Relaxed structures from a DFT study of SiF4 adsorbed on Si-terminated IrSi(011) (axes b < a < c)

They can include metastable forms and reference structures, such as a clean host or a free molecule. Learned potentials proposed many of the starting structures, and made any amorphous part.

A slab (F4Ir48Si49), relaxed in rev-vdW-DF2 with the first 48 atoms held:
101
Lattice="13.176 0 0 -5.5698 11.9409 0 0 0 25" pbc="T T F"
Si 6.923 2.416 6
Si -0.296 2.818 6
Si 2.237 5.401 6
Si 8.194 5.803 6
Si -2.449 8.386 6
Si 3.507 8.788 6
Si 6.04 11.371 6
Si -1.179 11.774 6
Ir 0.398 0.6 6.788
Ir 4.62 2.107 6.788
Ir 8.888 3.585 6.788
Ir -0.066 5.092 6.788
Ir 4.201 6.571 6.788
Ir 8.423 8.078 6.788
Ir -0.485 9.556 6.788
Ir 3.737 11.063 6.788
Ir 6.696 0.194 7.05
Ir 10.963 1.672 7.05
Ir 2.009 3.179 7.05
Ir 6.277 4.657 7.05
Ir -2.677 6.164 7.05
Ir 1.59 7.643 7.05
Ir 5.812 9.15 7.05
Ir -3.096 10.628 7.05
Si 2.703 0.961 7.837
Si 8.66 1.364 7.837
Si 11.193 3.947 7.837
Si 3.973 4.349 7.837
Si 6.506 6.932 7.837
Si -0.713 7.334 7.837
Si 1.82 9.917 7.837
Si 7.777 10.319 7.837
Si 12.434 0.724 8.916
Si 5.215 1.126 8.916
Si 7.747 3.709 8.916
Si 0.528 4.111 8.916
Si 3.061 6.694 8.916
Si 9.018 7.096 8.916
Si -1.625 9.68 8.916
Si 4.331 10.082 8.916
Ir 10.131 0.415 9.704
Ir 1.222 1.894 9.704
Ir 5.444 3.401 9.704
Ir 9.712 4.879 9.704
Ir 0.758 6.386 9.704
Ir 5.025 7.864 9.704
Ir -3.929 9.371 9.704
Ir 0.339 10.849 9.704
Ir 7.525 1.505 9.912
Ir -1.375 2.978 9.912
Ir 2.839 4.49 9.912
Ir 7.114 5.963 9.912
Ir -1.847 7.476 9.912
Ir 2.428 8.949 9.912
Ir 6.642 10.461 9.912
Ir -2.258 11.934 9.911
Si 3.515 2.275 10.75
Si 9.507 2.655 10.749
Si -1.171 5.259 10.747
Si 7.317 8.245 10.749
Si 0.134 8.625 10.75
Si -4.553 11.611 10.749
Si 4.82 5.64 10.75
Si 2.631 11.231 10.75
Si 0.126 2.167 11.883
Si 6.155 2.523 11.884
Si 8.614 5.152 11.884
Si 1.471 5.508 11.883
Si 3.929 8.137 11.884
Si -3.217 8.493 11.883
Si -0.757 11.123 11.884
Si 5.272 11.478 11.884
Ir 6.865 0.31 12.6
Ir 10.997 1.875 12.599
Ir 2.179 3.295 12.599
Ir 6.31 4.861 12.599
Ir -2.509 6.281 12.597
Ir 1.624 7.846 12.599
Ir 5.981 9.265 12.6
Ir -3.062 10.832 12.596
Ir 4.217 1.371 12.815
Ir 8.391 2.908 12.814
Ir -0.47 4.357 12.813
Ir 3.704 5.894 12.816
Ir 8.019 7.342 12.814
Ir -0.983 8.879 12.815
Ir 3.333 10.327 12.815
Ir 7.508 11.865 12.816
Si 9.117 0.67 13.419
Si 1.881 1.082 13.419
Si 4.43 3.655 13.419
Si 10.37 4.067 13.416
Si -0.256 6.64 13.412
Si 5.684 7.053 13.42
Si 8.232 9.627 13.412
Si 0.997 10.038 13.42
F -3.317 8.488 16.125
F 9.09 6.02 16.191
F -1.588 6.606 16.469
Si -3.064 7.071 16.765
F -3.26 7.174 18.324

A slab (F4Ir48Si49), relaxed in rev-vdW-DF2 with the first 48 atoms held:
101
Lattice="13.176 0 0 -5.5698 11.9409 0 0 0 25" pbc="T T F"
Si 6.923 2.416 6
Si -0.296 2.818 6
Si 2.237 5.401 6
Si 8.194 5.803 6
Si -2.449 8.386 6
Si 3.507 8.788 6
Si 6.04 11.371 6
Si -1.179 11.774 6
Ir 0.398 0.6 6.788
Ir 4.62 2.107 6.788
Ir 8.888 3.585 6.788
Ir -0.066 5.092 6.788
Ir 4.201 6.571 6.788
Ir 8.423 8.078 6.788
Ir -0.485 9.556 6.788
Ir 3.737 11.063 6.788
Ir 6.696 0.194 7.05
Ir 10.963 1.672 7.05
Ir 2.009 3.179 7.05
Ir 6.277 4.657 7.05
Ir -2.677 6.164 7.05
Ir 1.59 7.643 7.05
Ir 5.812 9.15 7.05
Ir -3.096 10.628 7.05
Si 2.703 0.961 7.837
Si 8.66 1.364 7.837
Si 11.193 3.947 7.837
Si 3.973 4.349 7.837
Si 6.506 6.932 7.837
Si -0.713 7.334 7.837
Si 1.82 9.917 7.837
Si 7.777 10.319 7.837
Si 12.434 0.724 8.916
Si 5.215 1.126 8.916
Si 7.747 3.709 8.916
Si 0.528 4.111 8.916
Si 3.061 6.694 8.916
Si 9.018 7.096 8.916
Si -1.625 9.68 8.916
Si 4.331 10.082 8.916
Ir 10.131 0.415 9.704
Ir 1.222 1.894 9.704
Ir 5.444 3.401 9.704
Ir 9.712 4.879 9.704
Ir 0.758 6.386 9.704
Ir 5.025 7.864 9.704
Ir -3.929 9.371 9.704
Ir 0.339 10.849 9.704
Ir 7.525 1.505 9.912
Ir -1.375 2.978 9.912
Ir 2.839 4.49 9.912
Ir 7.114 5.964 9.912
Ir -1.848 7.475 9.912
Ir 2.428 8.949 9.912
Ir 6.642 10.461 9.911
Ir -2.259 11.934 9.912
Si 3.515 2.274 10.75
Si -1.171 5.26 10.749
Si 4.821 5.639 10.749
Si 7.319 8.245 10.749
Si 0.133 8.625 10.747
Si 2.632 11.23 10.75
Si -4.553 11.61 10.749
Si 9.507 2.654 10.75
Si 0.125 2.166 11.884
Si 6.155 2.521 11.884
Si 8.615 5.151 11.884
Si 1.469 5.506 11.883
Si 3.928 8.137 11.883
Si -3.218 8.492 11.883
Si -0.759 11.123 11.883
Si 5.272 11.478 11.883
Ir 6.865 0.309 12.6
Ir 10.997 1.874 12.6
Ir 2.179 3.295 12.598
Ir 6.31 4.858 12.6
Ir -2.508 6.28 12.598
Ir 1.624 7.843 12.597
Ir 5.983 9.266 12.594
Ir -3.063 10.83 12.598
Ir 4.216 1.37 12.815
Ir 8.391 2.907 12.815
Ir -0.47 4.355 12.814
Ir 3.705 5.892 12.814
Ir 8.02 7.341 12.815
Ir -0.981 8.878 12.813
Ir 3.333 10.325 12.815
Ir 7.508 11.863 12.815
Si 9.117 0.668 13.42
Si 1.881 1.081 13.418
Si 4.43 3.653 13.42
Si 10.37 4.067 13.418
Si -0.256 6.639 13.417
Si 5.686 7.052 13.411
Si 8.233 9.625 13.419
Si 0.997 10.037 13.414
F 3.984 8.121 16.099
F 2.24 6.213 16.151
F 1.49 8.662 16.474
Si 2.638 7.616 16.743
F 2.841 7.475 18.298

A slab (F4Ir48Si49), relaxed in rev-vdW-DF2 with the first 48 atoms held:
101
Lattice="13.176 0 0 -5.5698 11.9409 0 0 0 25" pbc="T T F"
Si 6.923 2.416 6
Si -0.296 2.818 6
Si 2.237 5.401 6
Si 8.194 5.803 6
Si -2.449 8.386 6
Si 3.507 8.788 6
Si 6.04 11.371 6
Si -1.179 11.774 6
Ir 0.398 0.6 6.788
Ir 4.62 2.107 6.788
Ir 8.888 3.585 6.788
Ir -0.066 5.092 6.788
Ir 4.201 6.571 6.788
Ir 8.423 8.078 6.788
Ir -0.485 9.556 6.788
Ir 3.737 11.063 6.788
Ir 6.696 0.194 7.05
Ir 10.963 1.672 7.05
Ir 2.009 3.179 7.05
Ir 6.277 4.657 7.05
Ir -2.677 6.164 7.05
Ir 1.59 7.643 7.05
Ir 5.812 9.15 7.05
Ir -3.096 10.628 7.05
Si 2.703 0.961 7.837
Si 8.66 1.364 7.837
Si 11.193 3.947 7.837
Si 3.973 4.349 7.837
Si 6.506 6.932 7.837
Si -0.713 7.334 7.837
Si 1.82 9.917 7.837
Si 7.777 10.319 7.837
Si 12.434 0.724 8.916
Si 5.215 1.126 8.916
Si 7.747 3.709 8.916
Si 0.528 4.111 8.916
Si 3.061 6.694 8.916
Si 9.018 7.096 8.916
Si -1.625 9.68 8.916
Si 4.331 10.082 8.916
Ir 10.131 0.415 9.704
Ir 1.222 1.894 9.704
Ir 5.444 3.401 9.704
Ir 9.712 4.879 9.704
Ir 0.758 6.386 9.704
Ir 5.025 7.864 9.704
Ir -3.929 9.371 9.704
Ir 0.339 10.849 9.704
Ir 7.526 1.505 9.913
Ir -1.375 2.979 9.911
Ir 2.839 4.491 9.913
Ir 7.114 5.963 9.912
Ir -1.847 7.476 9.912
Ir 2.428 8.949 9.912
Ir 6.643 10.461 9.912
Ir -2.259 11.934 9.913
Si 9.507 2.655 10.749
Si 4.82 5.64 10.75
Si 7.319 8.245 10.747
Si 2.631 11.23 10.75
Si 3.515 2.275 10.751
Si -1.171 5.26 10.75
Si 0.134 8.625 10.75
Si -4.552 11.61 10.75
Si 0.127 2.168 11.884
Si 6.156 2.523 11.884
Si 8.616 5.153 11.883
Si 1.47 5.509 11.884
Si 3.928 8.139 11.884
Si -3.215 8.494 11.883
Si -0.757 11.124 11.884
Si 5.274 11.479 11.883
Ir 6.865 0.311 12.601
Ir 10.998 1.879 12.595
Ir 2.179 3.297 12.601
Ir 6.311 4.861 12.599
Ir -2.507 6.282 12.599
Ir 1.624 7.847 12.599
Ir 5.981 9.267 12.598
Ir -3.062 10.832 12.6
Ir 4.217 1.372 12.816
Ir 8.392 2.911 12.816
Ir -0.469 4.358 12.816
Ir 3.705 5.895 12.815
Ir 8.02 7.343 12.813
Ir -0.981 8.88 12.816
Ir 3.334 10.329 12.816
Ir 7.508 11.865 12.816
Si 9.116 0.673 13.412
Si 1.881 1.084 13.42
Si 4.431 3.656 13.419
Si 10.372 4.069 13.419
Si -0.255 6.641 13.419
Si 5.685 7.054 13.417
Si 8.234 9.626 13.414
Si 0.998 10.039 13.421
F 5.291 11.513 16.086
F 4.27 9.139 16.164
F 6.811 9.467 16.477
Si 5.387 10.085 16.744
F 5.179 10.226 18.298

A slab (F4Ir48Si49), relaxed in rev-vdW-DF2 with the first 48 atoms held:
101
Lattice="13.176 0 0 -5.5698 11.9409 0 0 0 25" pbc="T T F"
Si 6.923 2.416 6
Si -0.296 2.818 6
Si 2.237 5.401 6
Si 8.194 5.803 6
Si -2.449 8.386 6
Si 3.507 8.788 6
Si 6.04 11.371 6
Si -1.179 11.774 6
Ir 0.398 0.6 6.788
Ir 4.62 2.107 6.788
Ir 8.888 3.585 6.788
Ir -0.066 5.092 6.788
Ir 4.201 6.571 6.788
Ir 8.423 8.078 6.788
Ir -0.485 9.556 6.788
Ir 3.737 11.063 6.788
Ir 6.696 0.194 7.05
Ir 10.963 1.672 7.05
Ir 2.009 3.179 7.05
Ir 6.277 4.657 7.05
Ir -2.677 6.164 7.05
Ir 1.59 7.643 7.05
Ir 5.812 9.15 7.05
Ir -3.096 10.628 7.05
Si 2.703 0.961 7.837
Si 8.66 1.364 7.837
Si 11.193 3.947 7.837
Si 3.973 4.349 7.837
Si 6.506 6.932 7.837
Si -0.713 7.334 7.837
Si 1.82 9.917 7.837
Si 7.777 10.319 7.837
Si 12.434 0.724 8.916
Si 5.215 1.126 8.916
Si 7.747 3.709 8.916
Si 0.528 4.111 8.916
Si 3.061 6.694 8.916
Si 9.018 7.096 8.916
Si -1.625 9.68 8.916
Si 4.331 10.082 8.916
Ir 10.131 0.415 9.704
Ir 1.222 1.894 9.704
Ir 5.444 3.401 9.704
Ir 9.712 4.879 9.704
Ir 0.758 6.386 9.704
Ir 5.025 7.864 9.704
Ir -3.929 9.371 9.704
Ir 0.339 10.849 9.704
Ir 7.526 1.506 9.913
Ir -1.375 2.979 9.911
Ir 2.839 4.491 9.913
Ir 7.114 5.963 9.912
Ir -1.847 7.476 9.912
Ir 2.428 8.949 9.912
Ir 6.643 10.461 9.912
Ir -2.258 11.934 9.913
Si 9.507 2.655 10.749
Si -1.171 5.26 10.75
Si 4.82 5.64 10.749
Si 7.319 8.245 10.747
Si 2.631 11.23 10.75
Si 3.515 2.275 10.75
Si 0.134 8.625 10.75
Si -4.552 11.61 10.75
Si 0.127 2.168 11.884
Si 6.156 2.523 11.884
Si 8.616 5.153 11.883
Si 1.469 5.509 11.884
Si 3.928 8.138 11.884
Si -3.215 8.494 11.883
Si -0.757 11.124 11.884
Si 5.273 11.479 11.883
Ir 6.865 0.311 12.601
Ir 10.998 1.878 12.596
Ir 2.179 3.297 12.6
Ir 6.311 4.861 12.599
Ir -2.507 6.282 12.599
Ir 1.624 7.847 12.599
Ir 5.981 9.267 12.597
Ir -3.062 10.832 12.6
Ir 4.217 1.372 12.816
Ir 8.392 2.91 12.816
Ir -0.469 4.357 12.816
Ir 3.705 5.894 12.815
Ir 8.021 7.343 12.813
Ir -0.981 8.88 12.816
Ir 3.334 10.328 12.815
Ir 7.508 11.865 12.816
Si 9.117 0.672 13.413
Si 1.881 1.083 13.42
Si 4.431 3.656 13.419
Si 10.372 4.068 13.419
Si -0.255 6.641 13.419
Si 5.685 7.054 13.416
Si 8.234 9.625 13.413
Si 0.998 10.039 13.421
F 5.286 11.481 16.095
F 4.341 9.076 16.173
F 6.872 9.484 16.474
Si 5.429 10.056 16.75
F 5.226 10.188 18.305

A slab (F4Ir48Si49), relaxed in rev-vdW-DF2 with the first 48 atoms held:
101
Lattice="13.176 0 0 -5.5698 11.9409 0 0 0 25" pbc="T T F"
Si 6.923 2.416 6
Si -0.296 2.818 6
Si 2.237 5.401 6
Si 8.194 5.803 6
Si -2.449 8.386 6
Si 3.507 8.788 6
Si 6.04 11.371 6
Si -1.179 11.774 6
Ir 0.398 0.6 6.788
Ir 4.62 2.107 6.788
Ir 8.888 3.585 6.788
Ir -0.066 5.092 6.788
Ir 4.201 6.571 6.788
Ir 8.423 8.078 6.788
Ir -0.485 9.556 6.788
Ir 3.737 11.063 6.788
Ir 6.696 0.194 7.05
Ir 10.963 1.672 7.05
Ir 2.009 3.179 7.05
Ir 6.277 4.657 7.05
Ir -2.677 6.164 7.05
Ir 1.59 7.643 7.05
Ir 5.812 9.15 7.05
Ir -3.096 10.628 7.05
Si 2.703 0.961 7.837
Si 8.66 1.364 7.837
Si 11.193 3.947 7.837
Si 3.973 4.349 7.837
Si 6.506 6.932 7.837
Si -0.713 7.334 7.837
Si 1.82 9.917 7.837
Si 7.777 10.319 7.837
Si 12.434 0.724 8.916
Si 5.215 1.126 8.916
Si 7.747 3.709 8.916
Si 0.528 4.111 8.916
Si 3.061 6.694 8.916
Si 9.018 7.096 8.916
Si -1.625 9.68 8.916
Si 4.331 10.082 8.916
Ir 10.131 0.415 9.704
Ir 1.222 1.894 9.704
Ir 5.444 3.401 9.704
Ir 9.712 4.879 9.704
Ir 0.758 6.386 9.704
Ir 5.025 7.864 9.704
Ir -3.929 9.371 9.704
Ir 0.339 10.849 9.704
Ir 7.526 1.505 9.912
Ir -1.375 2.979 9.913
Ir 2.839 4.491 9.913
Ir 7.115 5.964 9.911
Ir -1.848 7.476 9.912
Ir 2.428 8.948 9.912
Ir 6.642 10.461 9.912
Ir -2.259 11.934 9.912
Si 3.514 2.275 10.749
Si 4.82 5.641 10.749
Si 7.318 8.245 10.75
Si 0.134 8.625 10.749
Si 2.632 11.23 10.747
Si 9.507 2.655 10.75
Si -1.172 5.26 10.75
Si -4.553 11.61 10.75
Si 0.125 2.167 11.884
Si 6.156 2.523 11.883
Si 8.616 5.153 11.884
Si 1.469 5.508 11.884
Si 3.929 8.138 11.883
Si -3.218 8.493 11.884
Si -0.759 11.123 11.883
Si 5.273 11.479 11.883
Ir 6.863 0.311 12.598
Ir 10.996 1.876 12.6
Ir 2.178 3.295 12.6
Ir 6.311 4.863 12.595
Ir -2.508 6.281 12.6
Ir 1.624 7.846 12.599
Ir 5.982 9.266 12.599
Ir -3.063 10.832 12.598
Ir 4.216 1.372 12.814
Ir 8.39 2.909 12.816
Ir -0.47 4.357 12.816
Ir 3.705 5.895 12.816
Ir 8.02 7.342 12.815
Ir -0.982 8.879 12.815
Ir 3.333 10.328 12.813
Ir 7.508 11.864 12.816
Si 9.117 0.669 13.414
Si 1.88 1.083 13.42
Si 4.429 3.657 13.411
Si 10.37 4.068 13.42
Si -0.256 6.64 13.419
Si 5.685 7.053 13.419
Si 8.234 9.626 13.419
Si 0.997 10.038 13.417
F 5.12 0.161 16.148
F 6.082 2.56 16.112
F 7.652 0.547 16.477
Si 6.211 1.125 16.748
F 5.993 1.237 18.303
